Relaxed crystal structures

PdPbBi (F-43m), relaxed in r2SCAN:
{"group": "F-43m", "cell": {"a": 6.782}, "sites": [["Pd", "4a", 0, 0, 0], ["Bi", "4c", 0.25, 0.25, 0.25], ["Pb", "4d", 0.75, 0.75, 0.75]]}

Pd4InBi7 (P-43m), relaxed in r2SCAN:
{"group": "P-43m", "cell": {"a": 6.766}, "sites": [["In", "1a", 0, 0, 0], ["Bi", "1b", 0.5, 0.5, 0.5], ["Bi", "3c", 0, 0.5, 0.5], ["Bi", "3d", 0.5, 0, 0], ["Pd", "4e", 0.2462, 0.2462, 0.2462]]}

Pd7InBi13 (R3), relaxed in r2SCAN:
{"group": "R3", "cell": {"a": 12.671, "c": 11.768}, "sites": [["In", "3a", 0, 0, 0.2497], ["Bi", "3a", 0, 0, 0.7503], ["Pd", "3a", 0, 0, 0.0055], ["Pd", "9b", 0.4276, 0.1419, -0.0008], ["Pd", "9b", 0.5678, 0.854, -0.0006], ["Bi", "9b", 0.4286, 0.1429, 0.2499], ["Bi", "9b", 0.571, 0.8568, 0.2501], ["Bi", "9b", 0.4321, 0.1453, 0.748], ["Bi", "9b", 0.5679, 0.8545, 0.753]]}

Pd6InBi11 (Cm), relaxed in r2SCAN:
{"group": "Cm", "cell": {"a": 12.812, "b": 12.895, "c": 5.687, "beta": 103.87}, "sites": [["Pd", "2a", 0.2221, 0, 0.3299], ["Pd", "4b", 0.2191, 0.3336, 0.322], ["Pd", "2a", 0.7749, 0, 0.6672], ["Pd", "4b", 0.776, 0.3325, 0.6708], ["Bi", "2a", 0.1601, 0, 0.8131], ["Bi", "4b", 0.153, 0.3365, 0.8056], ["Bi", "2a", 0.8373, 0, 0.1826], ["Bi", "4b", 0.8394, 0.334, 0.1839], ["In", "2a", 0.421, 0, 0.6984], ["Bi", "4b", 0.4245, 0.3337, 0.7026], ["Bi", "2a", 0.5683, 0, 0.2801], ["Bi", "4b", 0.5713, 0.3338, 0.2932]]}

Pd6TlBi11 (Cm), relaxed in r2SCAN:
{"group": "Cm", "cell": {"a": 12.93, "b": 12.902, "c": 5.686, "beta": 103.47}, "sites": [["Pd", "2a", 0.2205, 0, 0.328], ["Pd", "4b", 0.2284, 0.3331, 0.3241], ["Pd", "2a", 0.7823, 0, 0.6708], ["Pd", "4b", 0.7748, 0.3314, 0.6719], ["Bi", "2a", 0.1601, 0, 0.8106], ["Bi", "4b", 0.1607, 0.3371, 0.8108], ["Bi", "2a", 0.8459, 0, 0.1864], ["Bi", "4b", 0.8415, 0.338, 0.1835], ["Tl", "2a", 0.4294, 0, 0.7096], ["Bi", "4b", 0.4281, 0.331, 0.7023], ["Bi", "2a", 0.582, 0, 0.2892], ["Bi", "4b", 0.5764, 0.3304, 0.295]]}

Pd6InBi11 (C2), relaxed in r2SCAN:
{"group": "C2", "cell": {"a": 15.174, "b": 6.773, "c": 9.585, "beta": 108.46}, "sites": [["In", "2a", 0, -0.0026, 0], ["Bi", "2a", 0, 0.498, 0], ["Bi", "2b", 0, -0.003, 0.5], ["Bi", "2b", 0, 0.4999, 0.5], ["Bi", "4c", 0.1643, 0.0003, 0.3279], ["Bi", "4c", 0.1666, 0.5006, 0.333], ["Bi", "4c", 0.1641, -0.0007, 0.8363], ["Bi", "4c", 0.167, 0.5001, 0.8342], ["Pd", "4c", -0.0002, 0.2464, 0.2447], ["Pd", "4c", 0.3336, 0.2505, 0.4156], ["Pd", "4c", 0.3369, 0.251, 0.9193]]}

Pd6InBi11 (Pmm2), relaxed in r2SCAN:
{"group": "Pmm2", "cell": {"a": 4.759, "b": 14.461, "c": 6.781}, "sites": [["In", "1a", 0, 0, 0.0056], ["Bi", "1a", 0, 0, 0.5104], ["Bi", "2g", 0, 0.3319, 0], ["Bi", "2g", 0, 0.3328, 0.4991], ["Bi", "2h", 0.5, 0.1596, 0.0064], ["Bi", "2h", 0.5, 0.166, 0.5052], ["Bi", "1d", 0.5, 0.5, -0.0017], ["Bi", "1d", 0.5, 0.5, 0.4974], ["Pd", "1c", 0.5, 0, 0.2546], ["Pd", "2h", 0.5, 0.3317, 0.2484], ["Pd", "2g", 0, 0.1619, 0.7587], ["Pd", "1b", 0, 0.5, 0.7486]]}
